Relaxed surfaces of Li7TaO6 (R3)

Miller indices refer to the conventional cell with roughly a = 5.6 Å, c = 14.7 Å. A slab's termination, or an adsorbate's site, needn't be the most stable one. Unless it was free, the lattice is the bulk crystal's, which may come from another functional.

A (11-23) slab (35 Li, 30 O and 5 Ta atoms), relaxed in r2SCAN with the first 23 atoms held:
70
Lattice="5.815 0 0 2.6245 9.2022 0 0 0 26.4898" pbc="T T F"
O 0.514 1.235 11.128
O 1.426 4.743 11.277
Li 6.12 3.149 11.383
Li 6.916 6.631 11.716
Li 4.959 0.014 11.834
Li 4.005 3.803 12.254
Li 3.015 1.077 12.613
Li 4.602 6.732 12.657
O 4.466 8.726 12.854
O 3.361 5.432 13.136
Li 0.562 1.498 13.186
O 2.563 2.78 13.207
O 5.692 3.455 13.277
Ta 1.605 4.518 13.285
O 6.329 6.21 13.529
O 4.616 0.516 13.679
Li 6.12 8.124 13.785
Li 4.292 2.404 14.118
Li 4.959 4.989 14.236
Li 4.005 8.778 14.655
Li 3.015 6.052 15.014
Li 1.977 2.505 15.059
O 1.842 4.499 15.256
Li 6.637 3.198 7.47
Li 6.051 6.6 7.772
Li 5.581 0.274 7.911
O 6.998 8.102 8.085
O 5.244 2.131 8.246
O 5.828 4.767 8.176
Li 3.067 0.198 8.262
O 2.474 2.909 8.331
Ta 4.179 3.78 8.674
Li 2.843 7.323 8.671
O 3.26 5.464 8.823
O 3.982 8.991 8.898
Li 1.678 4.546 9.191
Li 1.255 1.707 9.284
Li 6.72 8.051 9.906
Li 4.696 1.581 10.146
Li 5.627 5.312 10.308
O 4.517 3.628 10.497
O 3.35 0.453 10.722
Li 3.143 5.864 10.786
O 5.19 6.993 10.807
O 2.494 7.681 10.93
Ta 4.208 8.73 10.862
O 0.708 1.225 15.506
Li 6.49 6.592 15.585
O 2.558 7.742 15.646
Ta 4.789 0.333 15.699
O 5.684 8.444 15.677
O 3.701 1.969 15.872
O 4.611 5.442 16.067
Li 3.475 3.727 16.346
Li 2.251 0.887 16.636
Li 4.279 7.554 16.583
Li 1.464 4.609 17.12
Li 7.783 7.583 17.498
O 5.036 0.237 17.69
Li 6.063 1.889 17.674
Ta 4.844 5.33 17.926
O 6.561 6.269 17.904
O 5.897 3.745 18.235
O 3.129 4.346 18.208
O 1.897 1.239 18.446
O 3.811 6.96 18.453
Li 3.621 0.886 18.628
Li 3.552 8.937 18.73
Li 1.895 3.012 18.847
Li 2.31 5.869 18.922

A (0001) slab (21 Li, 18 O and 3 Ta atoms), relaxed in r2SCAN with the first 14 atoms held:
42
Lattice="5.5247 0 0 -2.7624 4.7846 0 0 0 27.9916" pbc="T T F"
Li -0.703 1.816 12.312
Li 1.541 3.268 12.312
Li -0.838 4.485 12.312
O 3.722 0.267 12.817
O 1.132 1.428 12.817
O 3.433 3.09 12.817
Li 0 0 13.811
Ta 2.762 1.595 14.012
O 1.922 0.234 15.188
O 4.361 1.548 15.188
O 2.004 3.003 15.188
Li 0.629 1.624 15.68
Li -1.67 3.428 15.68
Li 1.042 4.517 15.68
Li 1.619 0.15 7.515
Li 4.585 1.328 7.515
Li 2.082 3.307 7.515
O 0.915 1.833 7.964
O -1.633 3.075 7.964
O 0.717 4.661 7.964
Li 2.762 1.595 9.084
Ta 0 3.19 9.141
O -0.862 1.834 10.327
O 1.605 3.121 10.327
O -0.743 4.614 10.327
Li 3.865 0.226 10.83
Li 1.025 1.324 10.83
Li 3.396 3.234 10.83
Li 2.062 0.217 17.173
Li 4.306 1.677 17.173
Li 1.919 2.891 17.173
O 0.678 1.491 17.668
O -1.81 3.452 17.668
O 1.133 4.626 17.668
Li 0 3.19 18.689
Ta 0 0 18.866
O -0.746 1.441 20.022
O 1.888 3.418 20.022
O -1.141 4.711 20.022
Li 3.424 0.084 20.453
Li 1.123 1.777 20.453
Li 3.74 2.923 20.453

A (01-12) slab (21 Li, 18 O and 3 Ta atoms), relaxed in r2SCAN with the first 14 atoms held:
42
Lattice="5.5247 0 0 0 5.815 0 0 0 26.4023" pbc="T T F"
O 2.004 3.361 11.537
Li 3.855 4.005 11.451
O 1.132 0.514 11.553
Ta 2.762 1.605 12.068
O 3.722 5.692 12.524
Li 1.924 4.959 12.72
O 4.361 2.563 12.753
Li 0.629 3.015 12.959
Li 0 0.562 13.292
Li 4.303 4.292 13.738
O 1.922 1.842 13.852
O 0.67 4.616 14.163
Li 3.804 1.977 14.541
Li 2.06 3.495 14.952
Li 4.708 1.769 6.815
Li 2.277 3.813 7.133
O 4.929 5.767 7.152
O 0.813 2.699 7.309
O 3.796 3.114 7.63
Li 1.064 0.866 7.808
Ta 5.324 4.19 8.063
O 1.632 4.97 8.562
Li 3.235 0.008 9.153
Li 3.024 2.99 9.375
O 4.701 4.506 9.845
O 3.493 1.452 10.271
Li 1.152 4.725 10.467
Li 4.959 0.478 10.851
Li 2.899 5.753 15.173
Li 0.923 1.534 15.424
O 3.791 3.903 15.479
O 4.655 0.774 15.59
Ta 0.011 4.872 16.161
O 0.868 3.122 16.523
O 1.649 0.063 16.635
Li 4.515 2.405 16.682
Li 2.741 3.928 17.18
Li 3.516 0.543 17.692
Li 1.627 1.799 17.655
O 4.633 4.911 17.854
O 3.312 2.302 18.109
Li 4.322 3.488 18.937

A (21-34) slab (49 Li, 42 O and 7 Ta atoms), relaxed in r2SCAN with the first 37 atoms held:
98
Lattice="5.815 0 0 -0.566 13.6421 0 0 0 25.7884" pbc="T T F"
Li 2.929 1.835 10.827
O 1.997 5.735 10.936
O 4.05 3.423 11.003
O 5.126 6.387 11.125
Li 4.036 9.721 11.091
Ta 1.039 7.431 11.319
O 2.795 8.358 11.334
O 3.9 11.649 11.636
Li 5.074 13.221 11.672
Li 0.814 2.325 11.798
Li 3.726 5.204 11.768
O -0.052 9.054 11.858
Li 4.393 7.728 12.339
Li 2.621 13.535 12.31
Li -0.261 10.893 12.447
O 5.187 1.151 12.556
O 0.86 12.481 12.623
O 2.501 1.803 12.745
Li 1.412 5.138 12.711
Ta 4.229 2.848 12.939
O 0.17 3.774 12.954
O 1.276 7.066 13.257
Li 2.449 8.637 13.292
Li 1.101 0.62 13.388
Li 3.439 11.384 13.418
O 3.138 4.471 13.478
Li -0.004 8.951 13.93
Li 1.769 3.144 13.959
Li 2.929 6.309 14.067
O 4.05 7.897 14.243
O 1.997 10.21 14.177
Li 4.602 0.554 14.331
O 5.126 10.861 14.365
Ta 1.039 11.906 14.56
O 2.795 12.832 14.574
O 4.466 2.482 14.877
Li 5.64 4.054 14.912
Li 3.541 0.87 7.617
Li 3.354 10.856 7.634
Li -0.01 0.394 7.67
O 1.746 1.354 7.68
Li 3.965 5.413 7.713
O 3.778 12.679 7.785
O 5.059 2.096 7.867
O 2.481 4.228 8.152
Ta 0.932 3.005 8.276
O 3.699 7.158 8.506
Li 4.995 8.522 8.513
O 5.593 4.634 8.563
Li 0.336 11.553 8.619
Li 1.957 6.19 8.664
Li 4.131 3.357 8.821
O 4.666 10.331 9.073
Li 5.354 6.399 9.195
Li 2.593 8.71 9.175
O 2.039 10.977 9.307
O 0.845 7.894 9.355
Li 1.545 0.603 9.45
Ta 3.688 12.174 9.687
O -0.297 12.927 9.798
Li 0.541 9.761 10.023
O 1.268 2.609 10.074
Li 2.469 4.132 10.193
Li 3.52 6.918 10.324
O 2.566 13.625 10.262
Li -0.136 4.463 10.716
Li 1.249 12.247 10.792
Li 3.734 9.631 15.048
O -0.062 13.497 15.043
Li 0.851 6.674 15.085
Li 4.317 12.251 15.459
Li 3.331 4.038 15.615
O 1.465 2.99 15.725
Li 0.116 1.638 15.786
O 5.213 5.658 15.756
Li 1.519 9.632 15.945
O 2.48 6.424 15.987
Ta 4.275 7.213 16.221
O 0.094 8.405 16.234
O 1.176 11.516 16.51
Li 2.578 13.303 16.666
O 3.146 9.092 16.91
Li 5.291 10.652 16.93
Li 1.657 7.746 17.029
Li 0.027 13.145 17.036
O 4.156 12.175 17.304
Li 2.801 10.963 17.371
Ta 1.831 2.652 17.547
O 3.479 3.798 17.517
O 0.307 1.344 17.667
Li 5.105 4.944 17.803
O 3.084 1.162 17.9
Li 4.577 2.403 17.891
Li 2.521 5.325 17.856
O 4.171 6.779 18.097
Li 4.633 0.151 18.309
O 0.935 4.064 18.401
Li 3.805 8.464 18.528

A (11-23) slab (35 Li, 30 O and 5 Ta atoms), relaxed in r2SCAN+rVV10 with the first 23 atoms held:
70
Lattice="5.8 0 0 2.6163 9.1762 0 0 0 26.4574" pbc="T T F"
O 0.513 1.235 11.115
O 1.423 4.727 11.261
Li 6.105 3.138 11.37
Li 6.9 6.613 11.702
Li 4.948 0.014 11.822
Li 3.996 3.788 12.24
Li 3.013 1.073 12.594
Li 4.592 6.715 12.643
O 4.454 8.702 12.841
O 3.356 5.418 13.116
Li 0.572 1.49 13.174
O 2.557 2.768 13.188
O 5.676 3.443 13.261
Ta 1.6 4.505 13.266
O 6.313 6.196 13.511
O 4.607 0.512 13.656
Li 6.105 8.099 13.765
Li 4.284 2.398 14.097
Li 4.948 4.975 14.217
Li 3.996 8.749 14.636
Li 1.976 2.499 15.038
Li 3.013 6.034 14.99
O 1.838 4.487 15.236
Li 6.618 3.19 7.472
Li 6.016 6.594 7.787
Li 5.567 0.271 7.905
O 6.976 8.083 8.09
O 5.229 2.123 8.246
O 5.815 4.758 8.184
Li 3.067 0.217 8.266
O 2.463 2.899 8.336
Ta 4.166 3.77 8.679
Li 2.829 7.304 8.667
O 3.25 5.454 8.825
O 3.974 8.968 8.89
Li 1.673 4.54 9.184
Li 1.245 1.704 9.28
Li 6.703 8.031 9.902
Li 4.688 1.576 10.143
Li 5.614 5.298 10.303
O 4.504 3.617 10.496
O 3.347 0.454 10.714
Li 3.137 5.847 10.78
O 5.18 6.971 10.799
O 2.486 7.657 10.922
Ta 4.198 8.705 10.851
O 0.713 1.221 15.475
Li 6.48 6.573 15.559
O 2.555 7.715 15.619
Ta 4.781 0.33 15.671
O 5.668 8.416 15.65
O 3.693 1.964 15.845
O 4.599 5.422 16.034
Li 3.463 3.713 16.32
Li 2.248 0.879 16.601
Li 4.27 7.531 16.553
Li 1.461 4.597 17.088
Li 7.768 7.565 17.473
Li 6.059 1.886 17.626
O 5.03 0.239 17.658
Ta 4.831 5.313 17.887
O 6.547 6.251 17.866
O 5.883 3.73 18.199
O 3.118 4.329 18.174
O 1.899 1.241 18.398
O 3.799 6.94 18.413
Li 3.625 0.922 18.577
Li 3.556 8.92 18.698
Li 1.882 3.004 18.812
Li 2.302 5.846 18.886

A (11-23) slab (56 Li, 48 O and 8 Ta atoms), relaxed in r2SCAN+rVV10 with the first 42 atoms held:
112
Lattice="5.8 0 0 2.6163 9.1762 0 0 0 33.643" pbc="T T F"
O 5.676 3.443 13.261
Ta 1.6 4.505 13.266
O 6.313 6.196 13.511
O 4.607 0.512 13.656
Li 6.105 8.099 13.765
Li 4.284 2.398 14.097
Li 4.948 4.975 14.217
Li 3.996 8.749 14.636
Li 1.976 2.499 15.038
Li 3.013 6.034 14.99
O 1.838 4.487 15.236
O 0.74 1.203 15.511
Li 6.372 6.452 15.569
O 2.557 7.729 15.583
Ta 4.784 0.29 15.661
O 5.676 8.404 15.656
O 3.697 1.981 15.906
O 4.607 5.473 16.051
Li 3.489 3.884 16.16
Li 4.284 7.359 16.492
Li 2.331 0.76 16.612
Li 1.38 4.534 17.031
Li 6.196 1.819 17.385
Li 7.776 7.461 17.433
O 5.022 0.272 17.632
O 6.54 6.164 17.906
Li 3.756 2.236 17.964
O 5.741 3.514 17.978
O 3.059 4.189 18.052
Ta 4.784 5.251 18.056
O 3.697 6.942 18.301
O 1.991 1.258 18.446
Li 3.489 8.845 18.556
Li 1.668 3.144 18.888
Li 2.331 5.721 19.007
Li 4.563 0.319 19.426
Li 5.16 3.245 19.829
Li 6.196 6.78 19.78
O 5.022 5.233 20.027
O 3.923 1.949 20.301
Li 3.756 7.198 20.359
O 5.741 8.475 20.374
Li 6.613 3.178 7.478
Li 5.976 6.579 7.834
Li 5.563 0.243 7.904
O 6.976 8.055 8.107
O 5.803 4.732 8.192
Li 3.082 0.204 8.28
O 5.226 2.094 8.252
O 2.459 2.882 8.351
Ta 4.167 3.743 8.708
Li 2.825 7.264 8.656
O 3.257 5.43 8.864
O 3.979 8.934 8.881
Li 1.662 4.535 9.198
Li 1.23 1.68 9.256
Li 6.723 8.019 9.922
Li 4.697 1.559 10.156
Li 5.591 5.263 10.363
O 4.522 3.567 10.522
O 3.355 0.434 10.722
Li 3.102 5.826 10.817
O 5.18 6.961 10.814
Ta 4.201 8.683 10.834
O 2.488 7.652 10.957
O 0.533 1.219 11.093
O 1.408 4.739 11.245
Li 6.203 3.059 11.384
Li 6.87 6.633 11.738
Li 4.968 0.015 11.869
Li 4.004 3.755 12.284
Li 3 1.06 12.564
Li 4.566 6.746 12.67
O 4.45 8.71 12.842
O 3.361 5.404 13.105
Li 0.585 1.449 13.191
O 2.551 2.766 13.18
O 3.062 9.155 20.44
Ta 2.173 1.034 20.46
O 1.082 2.723 20.708
O 1.989 6.195 20.817
Li 6.657 4.655 20.942
Li 7.469 8.091 21.249
Li 5.512 1.488 21.371
Li 4.533 5.276 21.801
Li 3.581 2.557 22.187
Li 5.145 8.21 22.194
O 2.427 1.002 22.445
O 3.887 6.926 22.627
Li 1.236 3.101 22.724
O 3.118 4.243 22.796
O 6.227 4.95 22.821
Ta 2.157 6.033 22.848
O 6.874 7.665 23.006
O 5.176 1.952 23.21
Li 4.026 0.236 23.494
Li 4.837 4.062 23.728
Li 5.422 6.589 23.758
Li 2.036 1.131 24.28
Li 2.536 4.091 24.651
O 2.414 5.948 24.827
Li 3.441 7.598 24.797
Ta 5.401 1.842 25.064
O 1.315 2.783 25.062
O 0.652 0.258 25.373
O 3.691 0.859 25.362
O 4.365 3.474 25.582
O 5.08 6.949 25.559
Li 6.806 6.633 25.741
Li 4.127 5.45 25.867
Li 5.064 8.71 25.988
Li 2.876 2.38 26.073
